Relaxed structures from a DFT study of an adlayer of (CH3)3CN on Si-terminated Mo5Si3(110)

They can include metastable forms and reference structures, such as a clean host or a free molecule. Learned potentials proposed many of the starting structures, and made any amorphous part.

A slab (C12H27Mo30N3Si24), relaxed in rev-vdW-DF2 with the first 21 atoms held:
96
Lattice="10.0396 0 0 -0.743 10.012 0 0 0 25" pbc="T T F"
Si 9.141 0.834 6
Si 7.344 2.503 6
Si 5.547 4.172 6
Si 3.75 5.84 6
Si 1.953 7.509 6
Si 0.156 9.178 6
Mo 6.842 0.161 7.01
Mo 1.4 1.508 7.01
Mo 3.248 3.498 7.01
Mo 7.846 4.845 7.01
Mo -0.346 6.835 7.01
Mo 4.251 8.183 7.01
Si 4.121 0.834 7.129
Si 0.527 4.172 7.129
Si 6.973 7.509 7.129
Mo 8.93 2.409 8.058
Mo 5.758 2.597 8.058
Mo 5.335 5.746 8.058
Mo 2.164 5.935 8.058
Mo 1.741 9.083 8.058
Mo 8.61 9.272 8.058
Mo 4.997 0.023 9.427
Si 0.77 0.818 9.403
Si 7.469 0.838 9.38
Mo 3.228 1.662 9.434
Si 3.885 4.177 9.399
Si 7.205 4.167 9.392
Mo -0.368 5.004 9.419
Mo 7.846 6.699 9.414
Si 0.28 7.53 9.393
Si 3.62 7.513 9.379
Mo 6.081 8.338 9.417
Mo 1.396 3.362 9.507
Mo 8.938 2.441 10.739
Mo 2.131 5.925 10.731
Mo 5.721 2.596 10.78
Mo 5.37 5.769 10.765
Mo 1.739 9.12 10.787
Mo 8.594 9.239 10.778
Mo 6.758 0.108 11.723
Mo 7.896 4.925 11.739
Mo -0.415 6.779 11.74
Mo 4.31 8.274 11.72
Si 4.107 0.846 11.812
Mo 1.42 1.514 11.807
Mo 3.242 3.46 11.801
Si 6.958 7.524 11.82
Si 0.511 4.191 11.956
Si 9.183 0.865 12.698
Si 7.385 2.632 12.682
Si 3.721 5.779 12.669
Si 1.839 7.457 12.689
Si 5.578 4.223 12.8
Si 0.111 9.136 12.828
N 1.572 3.2 13.119
N 7.838 1.33 13.812
N 3.171 7.051 13.806
H 5.309 1.22 14.503
C 1.553 3.196 14.631
H 4.241 9.293 14.586
H 9.479 3.708 14.684
H 6.312 8.983 14.669
H 2.286 1.169 14.781
H 0.519 5.105 14.768
H 0.524 1.272 14.891
H 3.709 3.096 14.862
H 3.059 4.745 14.863
H 5.527 7.026 15.038
H 2.508 9.377 14.957
C 0.389 4.066 15.105
C 7.385 1.052 15.21
C 1.454 1.77 15.176
C 2.87 3.723 15.194
C 3.391 7.426 15.234
C 5.946 1.565 15.329
H 5.956 2.667 15.305
C 3.468 8.942 15.278
H 7.883 9.302 15.43
C 6.812 9.566 15.454
C 4.698 6.793 15.723
H 1.261 7.396 15.701
H 4.618 5.699 15.795
H 8.13 2.902 16.106
C 2.204 7.006 16.117
H 0.313 4.059 16.204
H 2.115 5.923 16.229
H 5.497 1.256 16.284
H 9.236 1.514 16.31
H 1.529 1.785 16.276
C 8.186 1.819 16.273
H 2.839 3.711 16.297
H 3.687 9.296 16.295
H 6.408 9.276 16.435
H 4.955 7.179 16.721
H 2.336 7.441 17.12
H 7.739 1.607 17.257

A slab (C12H27Mo30N3Si24), relaxed in rev-vdW-DF2 with the first 21 atoms held:
96
Lattice="10.0396 0 0 -0.743 10.012 0 0 0 25" pbc="T T F"
Si 9.141 0.834 6
Si 7.344 2.503 6
Si 5.547 4.172 6
Si 3.75 5.84 6
Si 1.953 7.509 6
Si 0.156 9.178 6
Mo 6.842 0.161 7.01
Mo 1.4 1.508 7.01
Mo 3.248 3.498 7.01
Mo 7.846 4.845 7.01
Mo -0.346 6.835 7.01
Mo 4.251 8.183 7.01
Si 4.121 0.834 7.129
Si 0.527 4.172 7.129
Si 6.973 7.509 7.129
Mo 8.93 2.409 8.058
Mo 5.758 2.597 8.058
Mo 5.335 5.746 8.058
Mo 2.164 5.935 8.058
Mo 1.741 9.083 8.058
Mo 8.61 9.272 8.058
Mo 5.012 0.008 9.45
Si 0.768 0.831 9.385
Si 7.462 0.845 9.412
Mo 3.235 1.656 9.401
Mo 1.413 3.348 9.418
Si 3.88 4.173 9.382
Si 7.217 4.152 9.396
Mo -0.348 4.983 9.411
Mo 7.868 6.677 9.384
Si 0.293 7.515 9.395
Si 3.618 7.515 9.406
Mo 6.083 8.338 9.473
Mo 8.93 2.42 10.786
Mo 5.758 2.555 10.807
Mo 5.348 5.778 10.758
Mo 2.15 5.929 10.77
Mo 1.782 9.085 10.799
Mo 8.579 9.258 10.767
Si 4.019 0.93 11.737
Mo 1.444 1.571 11.732
Mo 3.176 3.448 11.724
Mo 7.923 4.856 11.741
Mo -0.352 6.751 11.74
Si 7.111 7.38 11.709
Si 0.543 4.155 11.819
Mo 6.81 0.144 11.933
Mo 4.268 8.233 11.92
Si 9.068 0.784 12.746
Si 5.649 4.219 12.7
Si 3.792 5.931 12.716
Si 0.122 9.059 12.697
Si 1.923 7.476 12.825
Si 7.371 2.541 12.853
N 5.269 9.081 13.408
N 0.422 0.379 13.805
N 4.305 4.623 13.811
H 6.592 6.98 14.472
H 7.633 8.417 14.473
H 2.886 0.457 14.659
H 3.157 2.42 14.658
H 1.124 2.735 14.718
C 5.52 8.838 14.845
H 4.912 2.327 14.871
H 1.946 4.681 15.021
H 4.204 7.136 15.013
C 6.767 7.951 14.96
H 7.155 0.812 15.119
C 0.775 0.648 15.227
C 4.075 4.27 15.238
C 3.989 2.758 15.284
C 2.195 0.129 15.447
H 9.562 2.409 15.405
H 3.421 8.682 15.366
H 1.424 9.04 15.431
C 0.592 2.144 15.475
C 4.345 8.11 15.488
C 6.431 0.145 15.604
H 5.467 0.662 15.648
H 6.198 4.245 15.729
C 2.764 4.898 15.723
H 2.839 5.987 15.828
H 7.01 7.769 16.019
H 9.249 8.8 16.014
H 8.868 0.174 16.096
C 5.27 4.712 16.097
H 5.407 5.797 16.095
C 9.171 9.882 16.191
H 3.854 2.395 16.314
H 2.585 0.444 16.425
H 0.952 2.426 16.475
H 4.534 7.96 16.563
H 6.008 9.955 16.638
H 2.494 4.483 16.706
H 5.112 4.386 17.137
H 0.199 0.073 17.224

A slab (C16H36Mo30N4Si24), relaxed in rev-vdW-DF2 with the first 21 atoms held:
110
Lattice="10.0396 0 0 -0.743 10.012 0 0 0 25" pbc="T T F"
Si 9.141 0.834 6
Si 7.344 2.503 6
Si 5.547 4.172 6
Si 3.75 5.84 6
Si 1.953 7.509 6
Si 0.156 9.178 6
Mo 6.842 0.161 7.01
Mo 1.4 1.508 7.01
Mo 3.248 3.498 7.01
Mo 7.846 4.845 7.01
Mo -0.346 6.835 7.01
Mo 4.251 8.183 7.01
Si 4.121 0.834 7.129
Si 0.527 4.172 7.129
Si 6.973 7.509 7.129
Mo 8.93 2.409 8.058
Mo 5.758 2.597 8.058
Mo 5.335 5.746 8.058
Mo 2.164 5.935 8.058
Mo 1.741 9.083 8.058
Mo 8.61 9.272 8.058
Mo 5.01 0.011 9.426
Si 0.765 0.822 9.385
Si 7.477 0.847 9.385
Mo 3.233 1.658 9.426
Si 3.885 4.181 9.381
Si 7.212 4.161 9.364
Mo -0.364 4.999 9.421
Mo 7.863 6.681 9.421
Si 0.287 7.52 9.364
Si 3.614 7.5 9.381
Mo 1.393 3.366 9.489
Mo 6.106 8.315 9.489
Mo 8.935 2.447 10.76
Mo 5.761 2.602 10.766
Mo 5.373 5.755 10.752
Mo 2.126 5.926 10.752
Mo 1.738 9.079 10.766
Mo 8.603 9.234 10.76
Mo 3.242 3.494 11.742
Mo 7.893 4.898 11.683
Mo -0.394 6.783 11.683
Mo 4.256 8.187 11.742
Mo 6.836 0.154 11.751
Si 4.121 0.834 11.762
Mo 1.405 1.515 11.751
Si 0.495 4.202 11.979
Si 7.003 7.479 11.979
Si 9.141 0.834 12.702
Si 3.75 5.841 12.687
Si 7.285 2.415 12.793
Si 5.46 4.116 12.792
Si 2.038 7.566 12.792
Si 0.214 9.266 12.792
N 1.612 3.175 13.071
N 5.886 8.507 13.071
N 6.547 3.458 14.063
N 0.952 8.225 14.063
H 5.607 0.574 14.465
H 2.626 1.093 14.467
H 3.814 2.405 14.484
H 3.68 9.27 14.485
C 1.748 3.081 14.559
C 5.75 8.601 14.559
H 1.413 5.199 14.709
H 6.095 6.485 14.712
H 9.668 3.308 14.829
H 7.87 8.384 14.827
H 8.059 0.055 14.874
H 0.174 1.622 14.872
C 2.849 2.08 14.9
H 3.115 4.739 14.898
H 4.389 6.937 14.896
C 4.645 9.598 14.899
H 8.515 4.763 14.976
H 9.012 6.932 14.98
C 2.087 4.448 15.14
C 5.416 7.234 15.14
C 0.427 2.644 15.175
C 7.068 9.044 15.175
C 6.755 3.617 15.536
C 0.742 8.065 15.536
H 8.156 1.944 15.667
H -0.658 9.741 15.66
C 7.796 4.711 15.8
H 4.97 4.86 15.771
H 2.529 6.826 15.77
C -0.298 6.97 15.796
H 7.328 5.695 15.887
H 0.169 5.985 15.862
H 2.943 1.982 15.994
H 4.552 9.697 15.993
H 1.767 0.145 16.063
H 6.471 1.524 16.057
C 7.238 2.299 16.145
C 0.256 9.383 16.145
C 5.451 3.997 16.246
H 1.975 4.447 16.236
H 5.525 7.236 16.236
C 2.044 7.685 16.248
H 0.471 2.684 16.275
H 4.744 3.162 16.261
H 2.749 8.522 16.269
H 7.025 9.001 16.275
H 8.342 4.52 16.737
H 9.208 7.149 16.743
H 7.452 2.45 17.215
H 0.035 9.23 17.213
H 5.679 4.273 17.288
H 1.813 7.404 17.288

A slab (C16H36Mo30N4Si24), relaxed in rev-vdW-DF2 with the first 21 atoms held:
110
Lattice="10.0396 0 0 -0.743 10.012 0 0 0 25" pbc="T T F"
Si 9.141 0.834 6
Si 7.344 2.503 6
Si 5.547 4.172 6
Si 3.75 5.84 6
Si 1.953 7.509 6
Si 0.156 9.178 6
Mo 6.842 0.161 7.01
Mo 1.4 1.508 7.01
Mo 3.248 3.498 7.01
Mo 7.846 4.845 7.01
Mo -0.346 6.835 7.01
Mo 4.251 8.183 7.01
Si 4.121 0.834 7.129
Si 0.527 4.172 7.129
Si 6.973 7.509 7.129
Mo 8.93 2.409 8.058
Mo 5.758 2.597 8.058
Mo 5.335 5.746 8.058
Mo 2.164 5.935 8.058
Mo 1.741 9.083 8.058
Mo 8.61 9.272 8.058
Si 0.772 0.815 9.403
Si 7.476 0.844 9.369
Mo 3.221 1.657 9.424
Mo 1.413 3.351 9.406
Si 3.879 4.188 9.364
Si 7.204 4.175 9.378
Mo -0.351 5.001 9.398
Mo 7.859 6.702 9.419
Si 0.305 7.523 9.396
Si 3.606 7.514 9.406
Mo 6.086 8.341 9.423
Mo 4.983 0.033 9.49
Mo 8.934 2.446 10.735
Mo 5.712 2.588 10.765
Mo 5.324 5.758 10.78
Mo 2.176 5.9 10.791
Mo 8.61 9.272 10.831
Mo 1.719 9.105 10.862
Mo 6.814 0.164 11.726
Mo 3.2 3.418 11.673
Mo 7.919 4.909 11.689
Mo -0.406 6.764 11.711
Mo 1.459 1.605 11.758
Si 0.548 4.173 11.768
Si 6.96 7.526 11.775
Mo 4.28 8.186 11.78
Si 4.086 0.853 11.965
Si 9.029 0.867 12.69
Si 7.352 2.562 12.706
Si 1.996 7.457 12.739
Si 5.671 4.249 12.772
Si 3.83 5.92 12.851
Si 0.12 9.211 12.888
N 4.479 9.881 13.058
N 0.558 7.73 13.809
N 0.27 0.6 13.899
N 4.601 4.838 14.081
H -0.169 5.138 14.303
H 0.732 3.212 14.434
H 8.104 6.657 14.403
H 5.833 8.032 14.456
H 6.744 9.541 14.498
C 4.615 9.831 14.537
H 4.763 1.891 14.635
H 9.029 2.894 14.666
H 2.483 9.662 14.713
H 3.35 8.127 14.836
H 6.498 1.625 14.878
H 1.476 5.478 14.898
C 5.857 9.036 14.904
H 8.301 8.321 14.978
C 5.5 1.222 15.101
H 2.445 1.601 15.079
C -0.007 2.731 15.09
C 0.405 5.65 15.086
C 0.07 7.122 15.091
C 3.378 9.181 15.119
C 8.593 7.284 15.165
C 0.333 1.264 15.254
H 6.435 3.476 15.608
C 4.698 4.819 15.578
H 6.838 5.203 15.612
C 1.738 1.232 15.834
H 5.061 6.954 15.788
H 8.328 0.887 15.912
H 3.878 2.82 15.935
H 2.666 4.106 15.85
H 3.345 6.473 15.898
C 6.128 4.455 15.992
H 5.961 8.958 15.999
H 0.02 3.207 16.078
H 0.148 5.218 16.062
H 2.054 0.244 16.163
C 9.353 0.684 16.247
H 5.363 1.223 16.194
C 3.679 3.857 16.192
C 4.374 6.191 16.154
H 8.225 6.994 16.162
H 3.367 9.26 16.218
H 1.8 7.633 16.331
C 0.711 7.733 16.342
H 8.715 9.621 16.413
H 0.453 8.785 16.467
H 1.781 1.901 16.706
H 6.202 4.43 17.092
H 9.49 1.189 17.217
H 0.333 7.194 17.224
H 3.701 3.943 17.291
H 4.445 6.157 17.253

A slab (C16H36Mo30N4Si24), relaxed in rev-vdW-DF2 with the first 21 atoms held:
110
Lattice="10.0396 0 0 -0.743 10.012 0 0 0 25" pbc="T T F"
Si 9.141 0.834 6
Si 7.344 2.503 6
Si 5.547 4.172 6
Si 3.75 5.84 6
Si 1.953 7.509 6
Si 0.156 9.178 6
Mo 6.842 0.161 7.01
Mo 1.4 1.508 7.01
Mo 3.248 3.498 7.01
Mo 7.846 4.845 7.01
Mo -0.346 6.835 7.01
Mo 4.251 8.183 7.01
Si 4.121 0.834 7.129
Si 0.527 4.172 7.129
Si 6.973 7.509 7.129
Mo 8.93 2.409 8.058
Mo 5.758 2.597 8.058
Mo 5.335 5.746 8.058
Mo 2.164 5.935 8.058
Mo 1.741 9.083 8.058
Mo 8.61 9.272 8.058
Si 0.768 0.807 9.401
Si 7.477 0.841 9.376
Mo 3.215 1.655 9.412
Mo 1.411 3.35 9.402
Si 3.879 4.191 9.356
Si 7.209 4.178 9.371
Mo -0.349 5.001 9.399
Mo 7.858 6.705 9.425
Si 0.308 7.519 9.398
Si 3.607 7.523 9.415
Mo 6.088 8.342 9.437
Mo 4.983 0.035 9.489
Mo 8.943 2.439 10.736
Mo 5.712 2.604 10.738
Mo 5.33 5.769 10.772
Mo 2.189 5.901 10.785
Mo 8.61 9.261 10.84
Mo 1.708 9.102 10.866
Mo 6.805 0.178 11.742
Mo 1.458 1.599 11.736
Mo 3.212 3.438 11.657
Mo 7.928 4.903 11.679
Mo -0.399 6.763 11.715
Si 0.564 4.166 11.77
Si 6.957 7.528 11.808
Mo 4.279 8.195 11.804
Si 4.064 0.877 11.92
Si 9.033 0.843 12.697
Si 7.344 2.556 12.67
Si 2.015 7.438 12.733
Si 5.686 4.253 12.759
Si 3.871 5.918 12.886
Si 0.115 9.187 12.924
N 4.426 9.943 13.047
N 0.557 7.646 13.782
N 0.203 0.541 13.97
N 4.732 4.889 14.119
H 9.62 5.068 14.274
C 5.205 0.018 14.531
H 9.45 3.075 14.456
H 8.099 6.794 14.536
H 6.029 8.529 14.545
H 4.177 1.933 14.594
H 5.946 2.03 14.589
H 1.938 2.467 14.692
H 1.316 5.199 14.658
H 2.347 9.692 14.69
H 7.339 0.162 14.833
H 3.32 8.226 14.818
C 5.091 1.461 14.977
C 0.303 5.487 14.986
C 0.141 6.999 15.071
C 3.278 9.28 15.103
C 5.783 9.47 15.051
H 8.246 2.016 15.247
H 8.489 8.38 15.223
C 0.249 1.255 15.315
C 9.275 2.396 15.299
H 7.155 4.842 15.338
C 8.7 7.309 15.302
H 5.878 6.951 15.502
C 1.625 1.861 15.559
C 4.994 4.988 15.592
H 2.381 1.093 15.746
H 6.409 3.311 15.845
H 4.119 6.966 15.769
C 6.364 4.395 15.957
H 0.123 5.05 15.98
C 5.051 6.45 16.01
H 5.103 1.516 16.077
H 5.737 9.303 16.14
H 9.363 2.974 16.231
H 3.795 3.247 16.154
H 2.905 4.782 16.154
H 2.019 6.984 16.167
C 1.03 7.457 16.237
H 3.254 9.36 16.201
H 8.382 6.96 16.297
H 1.181 8.538 16.26
H 8.871 0.007 16.428
H 1.584 2.513 16.445
C 3.872 4.311 16.385
C 9.901 0.376 16.512
H -0.215 9.538 16.659
H 6.583 4.629 17.012
H 5.211 6.529 17.098
H 0.577 7.144 17.19
H 9.956 1 17.418
H 4.056 4.421 17.466

A slab (C16H36Mo30N4Si24), relaxed in rev-vdW-DF2 with the first 21 atoms held:
110
Lattice="10.0396 0 0 -0.743 10.012 0 0 0 25" pbc="T T F"
Si 9.141 0.834 6
Si 7.344 2.503 6
Si 5.547 4.172 6
Si 3.75 5.84 6
Si 1.953 7.509 6
Si 0.156 9.178 6
Mo 6.842 0.161 7.01
Mo 1.4 1.508 7.01
Mo 3.248 3.498 7.01
Mo 7.846 4.845 7.01
Mo -0.346 6.835 7.01
Mo 4.251 8.183 7.01
Si 4.121 0.834 7.129
Si 0.527 4.172 7.129
Si 6.973 7.509 7.129
Mo 8.93 2.409 8.058
Mo 5.758 2.597 8.058
Mo 5.335 5.746 8.058
Mo 2.164 5.935 8.058
Mo 1.741 9.083 8.058
Mo 8.61 9.272 8.058
Si 0.776 0.836 9.398
Si 7.486 0.842 9.392
Si 3.871 4.17 9.395
Si 7.205 4.151 9.357
Mo -0.361 4.998 9.375
Mo 7.868 6.678 9.404
Si 0.299 7.526 9.358
Si 3.619 7.491 9.394
Mo 4.28 10.009 9.405
Mo 3.234 1.656 9.457
Mo 1.412 3.35 9.482
Mo 6.112 8.308 9.469
Mo 5.354 5.731 10.746
Mo 8.627 9.256 10.749
Mo 8.955 2.431 10.778
Mo 5.743 2.591 10.782
Mo 2.145 5.909 10.78
Mo 1.745 9.096 10.787
Si 4.248 0.716 11.719
Si 0.346 4.341 11.747
Mo 7.829 4.898 11.655
Mo -0.397 6.849 11.658
Mo 6.885 0.124 11.761
Mo 4.288 8.143 11.768
Mo 1.426 1.526 11.886
Mo 3.232 3.474 11.88
Si 7.038 7.448 11.922
Si 9.155 0.837 12.734
Si 3.753 5.826 12.735
Si 7.301 2.393 12.777
Si 5.49 4.076 12.836
Si 2.054 7.556 12.787
Si 0.245 9.243 12.842
N 5.975 8.441 13.042
N 2.21 2.615 13.348
N 6.525 3.304 14.105
N 1.055 8.235 14.11
C 5.952 8.48 14.534
H 3.927 9.211 14.542
H 5.896 0.472 14.556
H 6.274 6.355 14.632
H 8.092 8.244 14.613
H 3.091 0.629 14.816
H 4.289 1.949 14.807
C 2.227 2.612 14.821
H 8.862 4.22 14.856
H 0.251 5.912 14.937
H 4.586 6.824 14.881
H 7.555 9.914 14.868
H 0.597 1.188 15.04
H 0.106 2.889 15.04
H 3.494 4.368 15.045
H 1.753 4.703 15.001
C 4.904 9.492 14.957
C 5.622 7.106 15.096
C 7.318 8.866 15.084
C 3.325 1.623 15.222
H 7.712 5.496 15.231
C 0.874 2.188 15.383
C 2.515 4.006 15.37
H 8.257 1.763 15.505
C 6.937 3.499 15.522
H 2.748 6.635 15.516
H 9.019 6.975 15.549
C 8.067 4.515 15.553
C 0.952 7.865 15.553
C 0.017 6.672 15.694
H 5.289 4.867 15.979
H -0.512 9.421 16.03
C 7.456 2.189 16.123
C 2.322 7.46 16.1
H 3.021 8.301 16.095
H 4.832 9.551 16.056
H 6.655 1.449 16.226
H 5.771 7.087 16.188
H 7.349 8.721 16.175
H 3.41 1.552 16.32
C 5.779 3.983 16.399
C 0.43 9.017 16.414
H 0.893 2.198 16.485
H 5.027 3.197 16.534
H 2.484 4 16.472
H 1.162 9.83 16.481
H 8.49 4.607 16.566
H 0.107 6.221 16.695
H 7.873 2.388 17.122
H 2.21 7.112 17.139
H 6.171 4.256 17.392
H 0.243 8.642 17.433

A slab (C20H45Mo30N5Si24), relaxed in rev-vdW-DF2 with the first 21 atoms held:
124
Lattice="10.0396 0 0 -0.743 10.012 0 0 0 25" pbc="T T F"
Si 9.141 0.834 6
Si 7.344 2.503 6
Si 5.547 4.172 6
Si 3.75 5.84 6
Si 1.953 7.509 6
Si 0.156 9.178 6
Mo 6.842 0.161 7.01
Mo 1.4 1.508 7.01
Mo 3.248 3.498 7.01
Mo 7.846 4.845 7.01
Mo -0.346 6.835 7.01
Mo 4.251 8.183 7.01
Si 4.121 0.834 7.129
Si 0.527 4.172 7.129
Si 6.973 7.509 7.129
Mo 8.93 2.409 8.058
Mo 5.758 2.597 8.058
Mo 5.335 5.746 8.058
Mo 2.164 5.935 8.058
Mo 1.741 9.083 8.058
Mo 8.61 9.272 8.058
Si 0.769 0.8 9.351
Si 7.456 0.831 9.372
Mo 3.212 1.665 9.404
Si 3.866 4.191 9.417
Si 7.208 4.176 9.371
Mo 9.663 5.005 9.389
Mo 7.845 6.7 9.425
Si 0.295 7.511 9.4
Si 3.587 7.493 9.367
Mo 6.066 8.334 9.422
Mo 4.96 0.017 9.466
Mo 1.384 3.357 9.474
Mo 8.908 2.392 10.735
Mo 5.737 2.637 10.759
Mo 5.327 5.799 10.812
Mo 2.151 5.956 10.835
Mo 1.695 9.077 10.823
Mo 8.611 9.252 10.766
Mo 6.834 0.192 11.727
Mo 1.359 1.463 11.69
Mo 7.877 4.906 11.71
Mo -0.389 6.745 11.732
Mo 4.236 8.239 11.681
Si 4.007 0.903 11.827
Mo 3.177 3.447 11.81
Si 0.435 4.175 11.826
Si 6.954 7.532 11.783
Si 7.371 2.496 12.716
Si 5.455 4.136 12.717
Si 9.04 0.687 12.821
Si 3.697 5.774 12.849
Si 1.915 7.452 12.917
Si 0.015 8.959 12.905
N 4.361 9.958 12.912
N 1.396 3.135 12.976
N 6.92 3.957 13.778
H 3.007 0.249 14.198
H 0.352 5.202 14.203
H 6.626 6.505 14.214
N 3.128 6.813 14.248
N 9.146 9.833 14.182
H 6.34 9.214 14.284
H 9.067 3.155 14.418
C 1.185 3.258 14.433
C 4.366 9.999 14.385
H 4.833 2.124 14.497
H 2.067 5.17 14.501
H 5.087 7.987 14.556
H -0.117 1.613 14.722
H 6.51 1.611 14.683
H 3.261 2.847 14.749
H 5.131 5.706 14.742
C 1.139 4.7 14.773
H 8.804 5.673 14.811
C 5.406 8.995 14.826
C 5.478 1.347 14.92
C -0.118 2.675 14.899
H 2.691 8.706 14.891
C 2.953 9.755 14.882
H 2.169 1.478 14.995
C 6.173 5.889 15.004
C 2.294 2.541 15.158
C 6.971 4.617 15.159
H 7.604 7.946 15.288
H 0.901 6.952 15.439
H 9.308 7.535 15.386
H 7.807 0.826 15.486
H 3.644 4.545 15.471
C 8.321 5.128 15.625
C 8.893 9.626 15.662
H 0.941 4.816 15.838
C 3.042 6.652 15.838
C 8.531 8.165 15.818
H 3.562 0.162 15.887
H 6.193 6.447 15.943
H 5.605 9.058 15.897
H 5.372 1.34 16.013
H -0.194 2.826 15.984
H 8.971 4.358 16.02
H 0.989 9.56 16.074
H 2.274 2.732 16.241
H 5.404 3.425 16.152
C 8.488 0.464 16.253
C 6.436 3.746 16.297
C 3.47 5.233 16.298
C 1.606 7.005 16.269
H 7.074 2.866 16.448
H 8.135 5.826 16.449
C 0.079 9.944 16.525
H 0.941 1.008 16.682
H 1.575 8.016 16.674
H 3.688 8.614 16.739
H 8.861 1.326 16.816
H 4.951 7.359 16.784
C 3.877 7.543 16.81
H 2.704 4.789 16.946
H 4.393 5.283 16.882
H 8.411 7.902 16.883
H 7.163 9.864 16.957
H 1.253 6.34 17.07
H 6.477 4.342 17.224
H -0.051 9.477 17.515
H 3.529 7.225 17.808

A slab (C20H45Mo30N5Si24), relaxed in rev-vdW-DF2 with the first 21 atoms held:
124
Lattice="10.0396 0 0 -0.743 10.012 0 0 0 25" pbc="T T F"
Si 9.141 0.834 6
Si 7.344 2.503 6
Si 5.547 4.172 6
Si 3.75 5.84 6
Si 1.953 7.509 6
Si 0.156 9.178 6
Mo 6.842 0.161 7.01
Mo 1.4 1.508 7.01
Mo 3.248 3.498 7.01
Mo 7.846 4.845 7.01
Mo -0.346 6.835 7.01
Mo 4.251 8.183 7.01
Si 4.121 0.834 7.129
Si 0.527 4.172 7.129
Si 6.973 7.509 7.129
Mo 8.93 2.409 8.058
Mo 5.758 2.597 8.058
Mo 5.335 5.746 8.058
Mo 2.164 5.935 8.058
Mo 1.741 9.083 8.058
Mo 8.61 9.272 8.058
Si 0.73 0.813 9.383
Si 7.493 0.845 9.405
Mo 3.229 1.656 9.401
Mo 1.402 3.35 9.37
Si 7.204 4.139 9.381
Si 3.893 4.175 9.383
Mo -0.37 5.001 9.39
Mo 7.851 6.699 9.419
Si 0.27 7.541 9.386
Si 3.617 7.513 9.383
Mo 6.101 8.339 9.416
Mo 4.994 0.029 9.498
Mo 2.129 5.909 10.732
Mo 8.952 2.413 10.814
Mo 5.73 2.576 10.815
Mo 1.726 9.138 10.776
Mo 5.333 5.727 10.868
Mo 8.623 9.319 10.952
Mo 7.948 4.962 11.646
Mo 1.467 1.54 11.675
Mo 3.139 3.408 11.69
Si 0.526 4.165 11.707
Mo -0.375 6.838 11.71
Mo 4.312 8.187 11.746
Mo 6.862 0.116 11.77
Si 6.986 7.516 11.77
Si 4.132 0.815 11.977
Si 2.042 7.561 12.629
Si 7.313 2.457 12.749
Si 3.66 5.865 12.71
Si 5.401 4.068 12.831
Si 9.025 0.854 12.998
Si 0.159 9.417 13.115
N 4.517 9.79 13.103
N 3.84 4.386 13.73
N 0.796 7.937 13.823
N 6.575 3.507 14.007
H 0.434 5.368 13.982
H 1.279 3.76 14.099
H 8.604 5.115 14.051
H 8.534 6.824 14.196
H 6.627 6.152 14.327
N 10.007 0.302 14.442
H 1.982 2.206 14.447
H 9 3.498 14.528
H 4.695 7.39 14.503
H 6.288 8.191 14.485
H 4.156 1.94 14.611
H 1.984 5.909 14.611
C 4.61 9.559 14.575
H 3.294 0.233 14.702
C 1.9 3.237 14.82
C 0.917 5.836 14.844
H 6.097 1.579 14.887
C 8.533 4.412 14.894
C 5.273 8.231 14.904
H 2.79 8.522 14.946
H 7.29 0.294 15.009
C 3.29 3.835 15.029
H 8.606 8.338 15.03
C 0.404 7.22 15.056
C 8.934 7.305 15.094
C 6.257 0.566 15.243
C 7.079 4.232 15.203
C 6.398 5.587 15.238
C 3.215 9.503 15.159
H 5.32 5.464 15.3
C 4.111 2.642 15.449
H 8.232 1.851 15.591
H 5.111 2.919 15.74
H 0.809 5.221 15.736
H 1.397 3.21 15.789
H 9.079 4.79 15.76
H 9.769 2.678 15.876
H 3.419 5.896 15.9
C 9.91 0.547 15.974
H 2.086 0.617 16.048
H 8.519 6.842 15.993
H 5.336 8.127 16
H 6.711 6.167 16.114
C 9.153 1.837 16.17
C 3.349 4.848 16.214
H 3.237 9.641 16.25
H 6.126 0.533 16.338
H 3.629 2.148 16.306
H 2.098 7.36 16.439
C 1.048 7.666 16.379
H 7.421 9.235 16.436
H 1.002 8.732 16.548
C 6.876 3.653 16.646
C 1.229 0.78 16.697
H 6.812 2.568 16.724
H 4.217 4.646 16.851
H 2.462 4.748 16.854
C 8.39 9.525 16.852
H 1.296 1.81 17.07
H 5.982 4.077 17.116
H 8.956 8.624 17.085
H 8.907 1.965 17.233
H 0.518 7.154 17.199
H 7.731 3.98 17.256
H 1.327 0.141 17.583
H 8.94 0.018 17.812
